Relaxed point defects in BaGa4Se7 (Pmn21)

Each is one defect in a periodic cell, named by the atoms that it adds and removes. Nearby atoms may have rearranged, and its site needn't be the most stable one. Unless it was free, the lattice is the bulk crystal's, which may come from another functional.

Ga in place of one Se atom (Ba8Ga33Se55, charge -3), loosely relaxed in r2SCAN+rVV10:
96
Lattice="0 -13.018 0 0 -6.509 12.432 -15.3865 0 0" pbc="T T T"
Se -9.41 -7.679 0.032
Se -11.627 -4.394 0.047
Ba -15.283 -4.339 0.02
Se -7.688 -4.105 0.043
Ba -15.329 -10.812 0.063
Ga -1.827 -14.126 2.338
Ga -1.824 -7.621 2.346
Ga -13.523 -14.105 2.353
Ga -3.817 -10.959 2.432
Ga -11.497 -10.947 2.449
Ga -13.462 -7.646 2.376
Ga -3.821 -4.452 2.429
Ga -11.545 -4.434 2.493
Se -13.666 -11.827 2.966
Se -9.379 -11.825 3.001
Se -1.71 -11.849 3.037
Se -1.705 -5.334 3.02
Se -5.953 -11.749 3.053
Se -11.396 -8.612 3.128
Se -3.944 -8.597 3.08
Se -13.654 -5.356 3.055
Se -5.946 -5.256 3.058
Se -9.41 -5.234 3.112
Se -15.368 -2.38 3.148
Se -3.947 -2.088 3.081
Se -15.365 -8.887 3.154
Se -11.438 -2.086 3.168
Ba -7.768 -2.133 3.215
Ba -7.862 -8.77 3.266
Ga -3.829 -15.067 5.547
Ga -5.874 -11.867 5.461
Ga -9.855 -11.839 5.476
Ga -9.503 -5.424 5.516
Ga -5.823 -5.414 5.456
Ga -3.855 -8.56 5.553
Ga -11.455 -15.069 5.662
Ga -11.55 -8.94 5.773
Ga -12.172 -11.304 5.932
Se -9.33 -14.207 6.138
Se -5.978 -7.699 6.126
Se -13.639 -14.334 6.246
Se -1.698 -14.262 6.169
Se -5.925 -14.162 6.155
Se -3.712 -10.925 6.183
Se -7.768 -10.667 6.198
Se -9.412 -7.665 6.179
Se -1.736 -7.707 6.168
Se -13.628 -7.542 6.211
Se -11.63 -4.419 6.247
Se -3.691 -4.42 6.183
Se -7.637 -4.074 6.209
Ba -15.267 -4.372 6.333
Ba -15.33 -10.65 6.417
Ga -11.591 -11.098 8.293
Ga -3.816 -17.448 8.64
Ga -13.576 -14.075 8.644
Ga -1.833 -14.115 8.56
Ga -3.821 -10.961 8.646
Ga -13.474 -7.594 8.558
Ga -1.833 -7.615 8.565
Ga -11.559 -17.458 8.702
Se -5.971 -11.733 9.248
Ba -7.905 -8.789 9.217
Se -5.95 -5.235 9.232
Se -0.021 -15.449 9.349
Ba -7.798 -15.104 9.321
Se -3.96 -15.087 9.294
Se -9.424 -11.86 9.343
Se -1.718 -11.839 9.274
Se -11.44 -8.7 9.33
Se -3.955 -8.59 9.289
Se -9.41 -5.252 9.274
Se -1.726 -5.341 9.281
Se -11.431 -15.103 9.352
Se -15.363 -8.863 9.374
Se -13.634 -5.341 9.378
Se -13.67 -11.893 9.489
Ga -5.833 -18.406 11.62
Ga -5.856 -11.881 11.642
Ga -9.521 -18.412 11.669
Ga -9.534 -11.923 11.686
Ga -11.511 -8.552 11.733
Ga -3.863 -8.548 11.749
Ga -11.498 -15.074 11.809
Ga -3.868 -15.052 11.755
Se -5.971 -7.659 12.331
Se -11.635 -17.434 12.405
Se -3.722 -17.417 12.396
Se -7.665 -17.101 12.4
Se -13.646 -14.288 12.419
Se -1.722 -14.268 12.381
Se -5.968 -14.156 12.361
Se -3.732 -10.914 12.396
Se -13.645 -7.767 12.403
Se -1.717 -7.771 12.378
Se -9.402 -7.67 12.372

Ga in place of one Se atom (Ba8Ga33Se55, charge +2, atomic moments summing to 0.6 μB), relaxed in r2SCAN+rVV10:
96
Lattice="0 -13.018 0 0 -6.509 12.432 -15.3865 0 0" pbc="T T T"
Se -7.694 -10.629 0.003
Se -7.695 -4.135 0.024
Se -13.708 -7.892 0.079
Se -1.674 -7.879 0.081
Ba 0.001 -4.276 0.084
Ga -13.554 -14.003 2.36
Ga -1.824 -13.999 2.363
Ga -11.541 -10.98 2.424
Ga -3.84 -10.971 2.424
Ga -13.312 -7.547 2.383
Ga -2.072 -7.532 2.384
Ga -11.536 -4.338 2.436
Ga -3.852 -4.326 2.436
Se -13.719 -11.686 3.031
Se -1.662 -11.678 3.033
Se -13.658 -5.27 3.035
Se -1.73 -5.254 3.032
Se -9.423 -11.806 3.069
Se -5.958 -11.796 3.068
Se -11.274 -8.617 3.091
Se -4.105 -8.608 3.091
Se -9.442 -5.218 3.058
Se -5.946 -5.206 3.058
Se -15.383 -2.296 3.149
Se -11.445 -1.985 3.113
Se -3.938 -1.972 3.111
Ba -7.692 -8.739 3.154
Ba -7.697 -2.173 3.171
Ga 0 -8.085 3.923
Ga -9.557 -5.371 5.444
Ga -5.83 -5.365 5.443
Ga -9.531 -11.921 5.467
Ga -5.851 -11.915 5.466
Ga -11.468 -8.614 5.524
Ga -3.918 -8.608 5.525
Ga -11.508 -15.039 5.578
Ga -3.878 -15.031 5.575
Se -13.687 -7.841 6.046
Se -1.704 -7.82 6.048
Se -13.644 -14.226 6.226
Se -9.405 -14.182 6.209
Se -5.981 -14.175 6.205
Se -1.741 -14.221 6.227
Se -11.667 -10.949 6.204
Se -3.717 -10.942 6.207
Se -7.693 -10.594 6.22
Se -9.436 -7.638 6.198
Se -5.95 -7.631 6.198
Se -11.681 -4.39 6.189
Se -3.707 -4.382 6.189
Se -7.695 -4.101 6.226
Ba -0.003 -4.144 6.282
Ba -0.002 -11.149 6.496
Ga -13.574 -7.656 8.54
Ga -1.815 -7.654 8.541
Ga -11.532 -17.487 8.642
Ga -3.857 -17.482 8.642
Ga -13.518 -14.142 8.623
Ga -1.868 -14.141 8.625
Ga -11.559 -10.979 8.669
Ga -3.829 -10.977 8.672
Se -13.684 -5.366 9.14
Se -1.707 -5.365 9.145
Se -9.429 -11.779 9.288
Se -5.957 -11.78 9.289
Se -0.001 -8.975 9.293
Se -11.454 -8.602 9.271
Se -3.934 -8.599 9.272
Se -9.417 -5.3 9.26
Se -5.97 -5.298 9.261
Se 0.001 -15.418 9.39
Ba -7.695 -15.244 9.398
Se -11.428 -15.146 9.358
Se -3.958 -15.141 9.36
Se -13.632 -11.888 9.382
Se -1.756 -11.889 9.386
Ba -7.693 -8.744 9.384
Ga -9.526 -18.446 11.654
Ga -5.858 -18.441 11.654
Ga -9.555 -11.917 11.68
Ga -5.832 -11.914 11.681
Ga -11.529 -15.126 11.819
Ga -3.852 -15.119 11.821
Ga -11.52 -8.55 11.752
Ga -3.865 -8.543 11.752
Ba -0.001 -17.593 12.199
Se -11.65 -17.494 12.403
Se -3.733 -17.489 12.403
Se -9.439 -14.191 12.405
Se -5.944 -14.186 12.407
Se -11.679 -10.906 12.42
Se -3.71 -10.899 12.42
Se -13.656 -7.732 12.392
Se -9.405 -7.705 12.358
Se -5.98 -7.698 12.361
Se -1.728 -7.727 12.395

Ga in place of one Se atom (Ba8Ga33Se55, charge -2, atomic moments summing to 0.5 μB), loosely relaxed in r2SCAN+rVV10:
96
Lattice="0 -13.018 0 0 -6.509 12.432 -15.3865 0 0" pbc="T T T"
Se -9.407 -7.678 0.007
Se -11.65 -4.389 0.044
Se -7.694 -4.113 0.026
Se -13.649 -1.204 0.002
Ba -15.317 -10.812 0.102
Ba -15.323 -4.291 0.081
Ga -1.834 -14.129 2.345
Ga -13.498 -7.636 2.343
Ga -1.83 -7.622 2.349
Ga -13.504 -14.087 2.389
Ga -3.804 -10.967 2.43
Ga -3.82 -4.464 2.428
Ga -11.466 -10.934 2.451
Ga -11.554 -4.435 2.488
Se -1.692 -11.854 3.036
Se -9.35 -11.838 2.971
Se -5.934 -11.786 3.039
Se -1.704 -5.337 3.032
Se -13.579 -11.82 3.113
Se -15.367 -8.901 3.143
Se -11.392 -8.566 3.075
Se -3.951 -8.608 3.077
Se -13.659 -5.357 3.053
Se -9.425 -5.253 3.101
Se -5.942 -5.287 3.054
Se -3.951 -2.102 3.081
Ba -7.808 -8.792 3.248
Se -15.358 -2.37 3.157
Ba -7.722 -2.214 3.187
Se -11.419 -2.089 3.16
Ga -9.721 -11.938 5.405
Ga -5.859 -11.905 5.443
Ga -3.829 -15.084 5.545
Ga -3.881 -8.594 5.548
Ga -9.544 -5.442 5.499
Ga -5.822 -5.439 5.452
Ga -11.446 -15.048 5.643
Ga -11.68 -8.757 5.595
Se -9.29 -14.253 6.106
Se -5.932 -14.196 6.147
Ga -11.833 -11.099 6.124
Se -6.002 -7.72 6.128
Se -1.7 -14.263 6.157
Se -3.715 -10.952 6.18
Se -7.747 -10.687 6.181
Se -9.508 -7.701 6.162
Se -1.762 -7.742 6.158
Se -13.697 -7.487 6.192
Se -11.666 -4.388 6.242
Se -3.698 -4.435 6.184
Se -7.659 -4.137 6.216
Se -13.565 -14.146 6.252
Ba -15.283 -4.277 6.319
Ba -15.233 -10.638 6.411
Ga -1.842 -14.107 8.545
Ga -11.694 -11.095 8.514
Ga -3.814 -17.457 8.642
Ga -3.846 -10.965 8.638
Ga -13.51 -7.575 8.557
Ga -1.855 -7.62 8.55
Ga -11.563 -17.455 8.696
Ga -13.563 -14.086 8.659
Ba -7.898 -8.792 9.233
Se -5.952 -5.24 9.237
Se -0.02 -15.451 9.314
Se -11.417 -15.1 9.341
Ba -7.754 -15.149 9.332
Se -3.958 -15.094 9.293
Se -9.488 -11.837 9.332
Se -5.993 -11.751 9.252
Se -1.736 -11.834 9.262
Se -11.475 -8.684 9.326
Se -3.97 -8.599 9.294
Se -9.423 -5.264 9.267
Se -1.721 -5.35 9.272
Se -15.372 -8.863 9.365
Se -13.641 -5.328 9.371
Se -13.727 -11.909 9.55
Ga -5.831 -18.412 11.625
Ga -5.854 -11.898 11.644
Ga -9.529 -18.421 11.663
Ga -9.552 -11.918 11.686
Ga -11.533 -8.544 11.747
Ga -11.499 -15.075 11.8
Ga -3.856 -15.067 11.755
Ga -3.872 -8.561 11.756
Se -9.409 -7.683 12.349
Se -5.98 -7.666 12.337
Se -11.643 -17.435 12.417
Se -3.715 -17.432 12.396
Se -7.673 -17.106 12.394
Se -13.654 -14.294 12.395
Se -1.716 -14.268 12.384
Se -5.96 -14.174 12.36
Se -3.731 -10.926 12.396
Se -1.728 -7.769 12.384

Ga in place of one Ba atom (Ba7Ga33Se56, charge +1), loosely relaxed in r2SCAN+rVV10:
96
Lattice="0 -13.018 0 0 -6.509 12.432 -15.3865 0 0" pbc="T T T"
Se -13.769 -8.225 0.142
Se -1.62 -8.216 0.141
Ga 0 -10.072 1.566
Ga -13.562 -14.049 2.191
Ga -1.822 -14.049 2.19
Ga -11.506 -10.882 2.329
Ga -3.88 -10.883 2.328
Ga -13.43 -7.497 2.415
Ga -1.958 -7.498 2.417
Ga -11.531 -4.342 2.394
Ga -3.856 -4.341 2.398
Se -13.713 -11.678 2.892
Se -1.671 -11.679 2.892
Se -9.439 -11.753 3.048
Se -5.943 -11.758 3.049
Se -13.666 -5.22 2.959
Se -9.434 -5.2 3.038
Se -5.954 -5.2 3.039
Se -1.723 -5.222 2.964
Se -11.459 -1.971 3.047
Se -11.377 -8.564 3.125
Se -4.01 -8.566 3.126
Ba -7.694 -2.181 3.116
Se 0.001 -2.239 3.114
Se -3.924 -1.969 3.05
Ba -7.693 -8.697 3.158
Se 0.001 -8.584 3.464
Ga -9.551 -11.909 5.444
Ga -5.835 -11.909 5.446
Ga -9.554 -5.376 5.428
Ga -5.832 -5.374 5.43
Ga -11.532 -15.04 5.522
Ga -3.853 -15.036 5.527
Ga -11.5 -8.563 5.598
Ga -3.886 -8.561 5.6
Se -9.414 -14.186 6.129
Se -5.972 -14.184 6.132
Se -9.395 -7.651 6.147
Se -5.99 -7.648 6.149
Se -13.657 -14.209 6.155
Se -1.728 -14.204 6.159
Se -11.676 -10.933 6.178
Se -3.71 -10.932 6.177
Se -7.694 -10.61 6.2
Se -13.632 -7.736 6.179
Se -1.754 -7.733 6.181
Se -11.672 -4.388 6.16
Se -3.715 -4.385 6.162
Se -7.694 -4.093 6.202
Ba 0 -4.278 6.414
Ba 0.001 -10.802 6.463
Ga -11.571 -17.515 8.627
Ga -3.816 -17.515 8.628
Ga -13.56 -14.151 8.561
Ga -1.825 -14.152 8.564
Ga -11.565 -11.005 8.649
Ga -3.821 -11.005 8.649
Ga -13.516 -7.596 8.573
Ga -1.87 -7.597 8.574
Se -9.437 -11.853 9.24
Se -5.948 -11.855 9.24
Se -9.429 -5.32 9.226
Se -5.956 -5.323 9.224
Se -11.442 -15.15 9.303
Se -3.945 -15.149 9.303
Se -13.648 -11.895 9.339
Se -1.74 -11.898 9.341
Se 0.001 -8.914 9.295
Se -11.403 -8.646 9.27
Se -3.982 -8.646 9.271
Se -1.726 -5.351 9.289
Se -13.661 -5.349 9.287
Se -15.384 -15.426 9.384
Ba -7.692 -15.321 9.364
Ba -7.692 -8.795 9.359
Ga -9.509 -18.516 11.621
Ga -5.878 -18.516 11.619
Ga -9.556 -12.013 11.628
Ga -5.827 -12.01 11.629
Ga -11.542 -15.282 11.741
Ga -3.844 -15.277 11.742
Ga -11.504 -8.629 11.721
Ga -3.883 -8.627 11.723
Se -11.64 -17.616 12.349
Se -3.749 -17.613 12.347
Se -9.384 -7.78 12.336
Se -6 -7.777 12.341
Se -13.624 -7.744 12.273
Se -1.762 -7.743 12.272
Se -7.693 -17.199 12.405
Se -9.497 -14.277 12.403
Se -5.89 -14.272 12.402
Se -11.658 -10.99 12.383
Se -3.727 -10.986 12.387
Se -7.693 -10.76 12.425
Ba 0 -10.638 12.43

Ga in place of one Ba atom (Ba7Ga33Se56, charge -1), relaxed in r2SCAN+rVV10:
96
Lattice="0 -13.018 0 0 -6.509 12.432 -15.3865 0 0" pbc="T T T"
Se -7.692 -10.633 0.018
Se -7.691 -4.133 0.009
Ba -0.003 -4.28 0.084
Ga -0.001 -10.704 1.043
Ga -13.542 -14.118 2.318
Ga -1.845 -14.117 2.321
Ga -13.523 -7.594 2.329
Ga -1.864 -7.593 2.332
Ga -11.567 -10.956 2.427
Ga -3.821 -10.957 2.428
Ga -3.821 -4.451 2.45
Ga -11.567 -4.45 2.447
Se -9.436 -11.78 3.063
Se -5.952 -11.783 3.064
Ba -7.693 -8.73 3.134
Se -11.418 -8.603 3.097
Se -3.968 -8.604 3.098
Se -13.66 -5.334 3.094
Se -9.43 -5.268 3.061
Se -5.958 -5.271 3.061
Se -1.729 -5.336 3.1
Se 0.001 -2.382 3.128
Ba -7.693 -2.206 3.141
Se -11.422 -2.091 3.093
Se -3.964 -2.091 3.094
Se -13.632 -11.872 3.153
Se -1.758 -11.873 3.159
Se 0 -8.842 3.201
Ga -9.549 -11.917 5.453
Ga -5.836 -11.916 5.454
Ga -9.55 -5.404 5.452
Ga -5.837 -5.403 5.452
Ga -11.518 -15.076 5.551
Ga -3.867 -15.075 5.552
Ga -11.516 -8.571 5.556
Ga -3.87 -8.57 5.557
Se -13.647 -14.259 6.179
Se -1.739 -14.258 6.181
Se -9.41 -14.191 6.16
Se -5.975 -14.188 6.163
Se -11.654 -10.928 6.215
Se -3.733 -10.926 6.219
Se -7.693 -10.625 6.218
Se -13.645 -7.767 6.181
Se -1.742 -7.764 6.183
Se -9.41 -7.678 6.162
Se -5.974 -7.676 6.164
Se -11.657 -4.415 6.201
Se -3.731 -4.414 6.202
Se -7.694 -4.119 6.226
Ba 0 -10.793 6.361
Ba 0 -4.272 6.383
Ga -13.556 -14.139 8.576
Ga -1.831 -14.14 8.578
Ga -13.523 -7.589 8.575
Ga -1.864 -7.589 8.575
Ga -11.571 -17.482 8.668
Ga -3.816 -17.483 8.668
Ga -11.557 -10.961 8.678
Ga -3.83 -10.962 8.681
Se -11.428 -15.117 9.316
Se -3.957 -15.119 9.319
Se -13.661 -11.853 9.279
Se -1.727 -11.856 9.282
Se -9.423 -11.783 9.285
Se -5.964 -11.788 9.286
Se 0 -8.887 9.338
Se -11.413 -8.61 9.331
Se -3.973 -8.61 9.333
Se -13.661 -5.338 9.296
Se -9.429 -5.267 9.291
Se -5.957 -5.269 9.292
Se -1.727 -5.339 9.299
Se 0.001 -15.403 9.402
Ba -7.693 -15.249 9.403
Ba -7.692 -8.708 9.407
Ga -9.571 -18.411 11.69
Ga -5.813 -18.407 11.691
Ga -9.548 -11.94 11.678
Ga -5.835 -11.94 11.678
Ga -11.565 -15.09 11.781
Ga -3.819 -15.089 11.784
Ga -11.518 -8.574 11.799
Ga -3.868 -8.57 11.801
Se -11.696 -17.461 12.416
Se -3.687 -17.46 12.418
Se -13.662 -14.215 12.398
Se -9.427 -14.221 12.37
Se -5.957 -14.217 12.374
Se -1.726 -14.205 12.401
Se -11.654 -10.941 12.42
Se -3.731 -10.936 12.423
Se -13.643 -7.746 12.375
Se -9.406 -7.68 12.384
Se -5.979 -7.674 12.388
Se -1.745 -7.737 12.378
